Relaxed structures from a DFT study of cyclo[C(CHCH2)CHCHCHCHCH] adsorbed on Ru(10-15)

They can include metastable forms and reference structures, such as a clean host or a free molecule. Learned potentials proposed many of the starting structures, and made any amorphous part.

A slab (C8H8Ru80), relaxed in rev-vdW-DF2 with the first 40 atoms held:
96
Lattice="12.5651 0 0 -1.1695 10.7792 0 0 0 22.5" pbc="T T F"
Ru 6.883 0.747 6
Ru 6.591 3.442 6
Ru 6.299 6.136 6
Ru 6.006 8.831 6
Ru 0.308 0.034 6.134
Ru 0.016 2.728 6.134
Ru -0.276 5.423 6.134
Ru -0.569 8.118 6.134
Ru 4.544 1.856 6.804
Ru 4.252 4.551 6.804
Ru 3.96 7.246 6.804
Ru 3.667 9.941 6.804
Ru 10.535 1.143 6.937
Ru 10.242 3.838 6.937
Ru 9.95 6.533 6.937
Ru 9.657 9.227 6.937
Ru 2.498 0.271 7.607
Ru 2.205 2.966 7.607
Ru 1.913 5.661 7.607
Ru 1.621 8.355 7.607
Ru 8.196 2.252 7.741
Ru 7.903 4.947 7.741
Ru 7.611 7.642 7.741
Ru 7.318 10.337 7.741
Ru 0.159 1.381 8.411
Ru -0.134 4.075 8.411
Ru -0.426 6.77 8.411
Ru -0.718 9.465 8.411
Ru 6.149 0.667 8.544
Ru 5.857 3.362 8.544
Ru 5.564 6.057 8.544
Ru 5.272 8.752 8.544
Ru 10.385 2.49 9.214
Ru 10.092 5.185 9.214
Ru 9.8 7.88 9.214
Ru 9.508 10.574 9.214
Ru 3.81 1.777 9.348
Ru 3.518 4.471 9.348
Ru 3.225 7.166 9.348
Ru 2.933 9.861 9.348
Ru 8.349 0.905 10.008
Ru 8.055 3.599 10.005
Ru 7.761 6.295 10.002
Ru 7.472 8.994 10.01
Ru 1.768 0.192 10.131
Ru 1.476 2.886 10.118
Ru 1.185 5.582 10.121
Ru 0.891 8.28 10.119
Ru 6.007 2.015 10.792
Ru 5.714 4.709 10.791
Ru 5.417 7.405 10.792
Ru 5.13 10.101 10.793
Ru 11.967 1.307 10.949
Ru 11.691 3.985 10.943
Ru 11.397 6.7 10.931
Ru 11.094 9.368 10.961
Ru 3.925 0.428 11.645
Ru 3.64 3.117 11.641
Ru 3.353 5.818 11.642
Ru 3.055 8.515 11.643
Ru 9.631 2.403 11.724
Ru 9.325 5.085 11.709
Ru 9.03 7.804 11.72
Ru 8.754 10.494 11.73
Ru 1.567 1.538 12.336
Ru 1.33 4.216 12.31
Ru 1.038 6.936 12.31
Ru 0.705 9.638 12.33
Ru 7.548 0.82 12.472
Ru 7.259 3.515 12.47
Ru 6.961 6.207 12.466
Ru 6.672 8.904 12.472
Ru 11.618 5.358 13.098
Ru 11.006 10.743 13.091
Ru 5.322 1.941 13.23
Ru 11.922 2.65 13.165
Ru 5.034 4.635 13.227
Ru 4.743 7.333 13.23
Ru 11.312 8.04 13.174
Ru 4.44 10.027 13.228
H 9.462 4.873 14.877
C 10.293 5.58 14.89
C 9.978 6.994 14.929
H 8.927 7.281 14.873
C 0.07 6.145 15.087
C 11.153 2.59 15.189
H 10.067 2.726 15.159
C 11.626 5.128 15.211
H 1.118 5.849 15.183
C -0.252 7.559 15.19
C 12.015 3.72 15.263
C 10.949 7.96 15.314
H 0.55 8.251 15.45
H 0.483 3.553 15.587
H 11.475 1.672 15.691
H 10.659 8.928 15.724

A slab (C8H8Ru80), relaxed in rev-vdW-DF2 with the first 40 atoms held:
96
Lattice="12.5651 0 0 -1.1695 10.7792 0 0 0 22.5" pbc="T T F"
Ru 6.883 0.747 6
Ru 6.591 3.442 6
Ru 6.299 6.136 6
Ru 6.006 8.831 6
Ru 0.308 0.034 6.134
Ru 0.016 2.728 6.134
Ru -0.276 5.423 6.134
Ru -0.569 8.118 6.134
Ru 4.544 1.856 6.804
Ru 4.252 4.551 6.804
Ru 3.96 7.246 6.804
Ru 3.667 9.941 6.804
Ru 10.535 1.143 6.937
Ru 10.242 3.838 6.937
Ru 9.95 6.533 6.937
Ru 9.657 9.227 6.937
Ru 2.498 0.271 7.607
Ru 2.205 2.966 7.607
Ru 1.913 5.661 7.607
Ru 1.621 8.355 7.607
Ru 8.196 2.252 7.741
Ru 7.903 4.947 7.741
Ru 7.611 7.642 7.741
Ru 7.318 10.337 7.741
Ru 0.159 1.381 8.411
Ru -0.134 4.075 8.411
Ru -0.426 6.77 8.411
Ru -0.718 9.465 8.411
Ru 6.149 0.667 8.544
Ru 5.857 3.362 8.544
Ru 5.564 6.057 8.544
Ru 5.272 8.752 8.544
Ru 10.385 2.49 9.214
Ru 10.092 5.185 9.214
Ru 9.8 7.88 9.214
Ru 9.508 10.574 9.214
Ru 3.81 1.777 9.348
Ru 3.518 4.471 9.348
Ru 3.225 7.166 9.348
Ru 2.933 9.861 9.348
Ru 8.343 0.906 10
Ru 8.051 3.603 10.001
Ru 7.752 6.289 10.014
Ru 7.462 8.991 10.012
Ru 1.768 0.193 10.111
Ru 1.479 2.885 10.114
Ru 1.179 5.583 10.124
Ru 0.885 8.273 10.118
Ru 6.01 2.016 10.797
Ru 5.705 4.709 10.805
Ru 5.42 7.404 10.777
Ru 5.124 10.101 10.804
Ru 11.979 1.299 10.929
Ru 11.682 3.987 10.93
Ru 11.388 6.685 10.925
Ru 11.1 9.381 10.947
Ru 3.33 5.809 11.635
Ru 3.035 8.515 11.636
Ru 3.926 0.429 11.66
Ru 9.627 2.405 11.74
Ru 3.636 3.127 11.662
Ru 9.348 5.09 11.72
Ru 9.058 7.791 11.693
Ru 8.765 10.507 11.699
Ru 1.575 1.518 12.329
Ru 1.278 4.229 12.329
Ru 0.963 6.931 12.34
Ru 0.73 9.633 12.324
Ru 7.555 0.856 12.458
Ru 7.272 3.49 12.461
Ru 7.016 6.186 12.541
Ru 6.723 8.954 12.52
Ru 11.879 2.644 13.079
Ru 11.588 5.32 13.076
Ru 11.256 8.06 13.136
Ru 11.031 10.733 13.117
Ru 5.32 1.944 13.225
Ru 4.997 4.588 13.237
Ru 4.648 7.322 13.22
Ru 4.402 10.071 13.235
C 8.434 7.832 14.541
C 7.868 6.493 14.564
C 7.523 8.954 14.566
H 8.559 5.669 14.763
C 9.862 7.985 14.795
H 7.93 9.94 14.798
C 6.474 6.297 14.873
C 6.12 8.741 14.855
C 10.593 9.239 14.915
H 9.981 10.178 14.932
C 5.594 7.42 15.124
H 6.196 5.32 15.299
H 10.281 7.128 15.345
H 5.582 9.604 15.284
H 11.383 9.272 15.67
H 4.777 7.307 15.845

A slab (C8H8Ru80), relaxed in rev-vdW-DF2 with the first 40 atoms held:
96
Lattice="12.5651 0 0 -1.1695 10.7792 0 0 0 22.5" pbc="T T F"
Ru 6.883 0.747 6
Ru 6.591 3.442 6
Ru 6.299 6.136 6
Ru 6.006 8.831 6
Ru 0.308 0.034 6.134
Ru 0.016 2.728 6.134
Ru -0.276 5.423 6.134
Ru -0.569 8.118 6.134
Ru 4.544 1.856 6.804
Ru 4.252 4.551 6.804
Ru 3.96 7.246 6.804
Ru 3.667 9.941 6.804
Ru 10.535 1.143 6.937
Ru 10.242 3.838 6.937
Ru 9.95 6.533 6.937
Ru 9.657 9.227 6.937
Ru 2.498 0.271 7.607
Ru 2.205 2.966 7.607
Ru 1.913 5.661 7.607
Ru 1.621 8.355 7.607
Ru 8.196 2.252 7.741
Ru 7.903 4.947 7.741
Ru 7.611 7.642 7.741
Ru 7.318 10.337 7.741
Ru 0.159 1.381 8.411
Ru -0.134 4.075 8.411
Ru -0.426 6.77 8.411
Ru -0.718 9.465 8.411
Ru 6.149 0.667 8.544
Ru 5.857 3.362 8.544
Ru 5.564 6.057 8.544
Ru 5.272 8.752 8.544
Ru 10.385 2.49 9.214
Ru 10.092 5.185 9.214
Ru 9.8 7.88 9.214
Ru 9.508 10.574 9.214
Ru 3.81 1.777 9.348
Ru 3.518 4.471 9.348
Ru 3.225 7.166 9.348
Ru 2.933 9.861 9.348
Ru 8.345 0.903 10.006
Ru 8.051 3.599 10.007
Ru 7.769 6.296 10.02
Ru 7.469 8.992 10.002
Ru 1.765 0.189 10.11
Ru 1.469 2.886 10.109
Ru 1.183 5.584 10.111
Ru 0.889 8.276 10.107
Ru 5.993 2.017 10.768
Ru 5.716 4.713 10.776
Ru 5.425 7.41 10.801
Ru 5.126 10.099 10.797
Ru 11.975 1.302 10.933
Ru 11.678 3.992 10.933
Ru 11.388 6.688 10.93
Ru 11.095 9.384 10.929
Ru 3.919 0.414 11.629
Ru 3.623 3.121 11.615
Ru 3.333 5.82 11.638
Ru 9.654 2.407 11.702
Ru 9.343 5.1 11.736
Ru 9.04 7.798 11.748
Ru 3.05 8.513 11.666
Ru 8.759 10.482 11.737
Ru 1.588 1.534 12.322
Ru 1.291 4.231 12.32
Ru 0.996 6.93 12.324
Ru 0.697 9.615 12.327
Ru 7.574 0.827 12.526
Ru 7.268 3.517 12.48
Ru 6.977 6.237 12.483
Ru 6.692 8.918 12.455
Ru 11.918 2.658 13.083
Ru 11.594 5.346 13.077
Ru 11.296 8.043 13.075
Ru 11.006 10.738 13.077
Ru 4.723 7.363 13.236
Ru 4.411 9.993 13.242
Ru 5.18 1.896 13.263
Ru 4.935 4.661 13.254
H 9.488 2.044 14.468
C 8.393 2.051 14.483
C 7.739 3.344 14.588
C 7.719 0.827 14.741
H 7.203 6.075 14.689
H 8.385 4.195 14.827
C 6.1 5.932 14.796
C 6.356 3.384 15.05
H 7.136 10.729 15.019
C 6.303 0.869 15.1
C 5.671 2.14 15.336
C 5.642 4.624 15.252
H 5.678 6.797 15.345
H 4.704 10.769 15.604
H 4.738 2.183 15.906
H 4.77 4.591 15.916

A slab (C8H8Ru80), relaxed in rev-vdW-DF2 with the first 40 atoms held:
96
Lattice="12.5651 0 0 -1.1695 10.7792 0 0 0 22.5" pbc="T T F"
Ru 6.883 0.747 6
Ru 6.591 3.442 6
Ru 6.299 6.136 6
Ru 6.006 8.831 6
Ru 0.308 0.034 6.134
Ru 0.016 2.728 6.134
Ru -0.276 5.423 6.134
Ru -0.569 8.118 6.134
Ru 4.544 1.856 6.804
Ru 4.252 4.551 6.804
Ru 3.96 7.246 6.804
Ru 3.667 9.941 6.804
Ru 10.535 1.143 6.937
Ru 10.242 3.838 6.937
Ru 9.95 6.533 6.937
Ru 9.657 9.227 6.937
Ru 2.498 0.271 7.607
Ru 2.205 2.966 7.607
Ru 1.913 5.661 7.607
Ru 1.621 8.355 7.607
Ru 8.196 2.252 7.741
Ru 7.903 4.947 7.741
Ru 7.611 7.642 7.741
Ru 7.318 10.337 7.741
Ru 0.159 1.381 8.411
Ru -0.134 4.075 8.411
Ru -0.426 6.77 8.411
Ru -0.718 9.465 8.411
Ru 6.149 0.667 8.544
Ru 5.857 3.362 8.544
Ru 5.564 6.057 8.544
Ru 5.272 8.752 8.544
Ru 10.385 2.49 9.214
Ru 10.092 5.185 9.214
Ru 9.8 7.88 9.214
Ru 9.508 10.574 9.214
Ru 3.81 1.777 9.348
Ru 3.518 4.471 9.348
Ru 3.225 7.166 9.348
Ru 2.933 9.861 9.348
Ru 8.35 0.904 10.008
Ru 8.053 3.597 10.005
Ru 7.762 6.297 9.997
Ru 7.472 8.994 10.007
Ru 1.772 0.193 10.128
Ru 1.481 2.885 10.123
Ru 1.181 5.579 10.125
Ru 0.892 8.271 10.125
Ru 6.007 2.015 10.794
Ru 5.71 4.711 10.793
Ru 5.418 7.405 10.793
Ru 5.129 10.102 10.793
Ru 11.965 1.306 10.939
Ru 11.686 3.986 10.907
Ru 11.387 6.699 10.922
Ru 11.093 9.38 10.941
Ru 3.932 0.43 11.643
Ru 3.64 3.119 11.647
Ru 3.349 5.819 11.648
Ru 3.057 8.508 11.647
Ru 9.629 2.417 11.729
Ru 9.315 5.097 11.725
Ru 9.032 7.8 11.732
Ru 8.755 10.491 11.741
Ru 1.582 1.531 12.322
Ru 1.3 4.197 12.316
Ru 0.697 9.65 12.319
Ru 0.996 6.928 12.379
Ru 7.554 0.822 12.472
Ru 7.26 3.515 12.471
Ru 6.974 6.208 12.465
Ru 6.679 8.908 12.47
Ru 11.89 2.635 13.136
Ru 11.525 5.316 13.071
Ru 11.307 8.068 13.136
Ru 11.023 10.76 13.082
Ru 5.328 1.942 13.232
Ru 5.033 4.642 13.228
Ru 4.753 7.332 13.231
Ru 4.447 10.021 13.227
C 1.094 7.01 14.63
H 1.474 4.867 14.797
C 0.685 5.631 14.755
H 2.153 7.241 14.791
C 0.119 8.051 14.957
C 11.907 5.267 15.138
C 11.45 3.881 15.172
C 10.93 6.332 15.178
H 0.502 9.037 15.229
C -0.282 2.72 15.26
C 11.34 7.706 15.289
H 10.385 3.761 15.392
H 9.897 6.074 15.418
H 0.784 2.84 15.472
H 11.836 1.841 15.736
H 10.679 8.428 15.775

A slab (C8H8Ru80), relaxed in rev-vdW-DF2 with the first 40 atoms held:
96
Lattice="12.5651 0 0 -1.1695 10.7792 0 0 0 22.5" pbc="T T F"
Ru 6.883 0.747 6
Ru 6.591 3.442 6
Ru 6.299 6.136 6
Ru 6.006 8.831 6
Ru 0.308 0.034 6.134
Ru 0.016 2.728 6.134
Ru -0.276 5.423 6.134
Ru -0.569 8.118 6.134
Ru 4.544 1.856 6.804
Ru 4.252 4.551 6.804
Ru 3.96 7.246 6.804
Ru 3.667 9.941 6.804
Ru 10.535 1.143 6.937
Ru 10.242 3.838 6.937
Ru 9.95 6.533 6.937
Ru 9.657 9.227 6.937
Ru 2.498 0.271 7.607
Ru 2.205 2.966 7.607
Ru 1.913 5.661 7.607
Ru 1.621 8.355 7.607
Ru 8.196 2.252 7.741
Ru 7.903 4.947 7.741
Ru 7.611 7.642 7.741
Ru 7.318 10.337 7.741
Ru 0.159 1.381 8.411
Ru -0.134 4.075 8.411
Ru -0.426 6.77 8.411
Ru -0.718 9.465 8.411
Ru 6.149 0.667 8.544
Ru 5.857 3.362 8.544
Ru 5.564 6.057 8.544
Ru 5.272 8.752 8.544
Ru 10.385 2.49 9.214
Ru 10.092 5.185 9.214
Ru 9.8 7.88 9.214
Ru 9.508 10.574 9.214
Ru 3.81 1.777 9.348
Ru 3.518 4.471 9.348
Ru 3.225 7.166 9.348
Ru 2.933 9.861 9.348
Ru 8.346 0.905 10.012
Ru 8.051 3.6 10.011
Ru 7.763 6.299 10.008
Ru 7.462 8.985 10.007
Ru 1.755 0.188 10.126
Ru 1.473 2.882 10.126
Ru 1.182 5.578 10.129
Ru 0.886 8.278 10.129
Ru 5.991 2.014 10.784
Ru 5.713 4.709 10.787
Ru 5.419 7.406 10.79
Ru 5.118 10.098 10.787
Ru 11.98 1.313 10.917
Ru 11.665 4 10.928
Ru 11.375 6.681 10.936
Ru 11.086 9.372 10.914
Ru 3.936 0.427 11.601
Ru 3.631 3.125 11.633
Ru 3.327 5.814 11.641
Ru 3.043 8.504 11.636
Ru 9.616 2.411 11.735
Ru 9.334 5.102 11.74
Ru 8.733 10.489 11.741
Ru 9.046 7.801 11.751
Ru 1.257 4.235 12.331
Ru 0.977 6.91 12.329
Ru 1.628 1.557 12.372
Ru 0.716 9.609 12.383
Ru 7.567 0.818 12.474
Ru 7.241 3.5 12.475
Ru 6.954 6.207 12.47
Ru 6.652 8.915 12.48
Ru 11.834 2.663 13.114
Ru 11.595 5.352 13.085
Ru 11.253 7.996 13.078
Ru 10.892 10.75 13.096
Ru 5.022 4.652 13.214
Ru 4.73 7.315 13.215
Ru 5.305 1.952 13.27
Ru 4.406 10.014 13.275
C 2.363 1.59 14.481
C 1.401 9.871 14.523
C 1.746 0.286 14.601
C 3.803 1.714 14.801
C 2.845 9.985 14.806
C 11.923 1.195 14.934
H 1.776 2.423 14.885
C 0.349 0.143 15.02
C 4.59 0.517 15.042
H 12.3 2.267 15.043
H 0.942 8.971 14.953
H 4.033 2.57 15.45
H 3.242 9.166 15.419
H 11.003 1.058 15.509
H -1.044 10.041 15.634
H 5.412 0.588 15.76
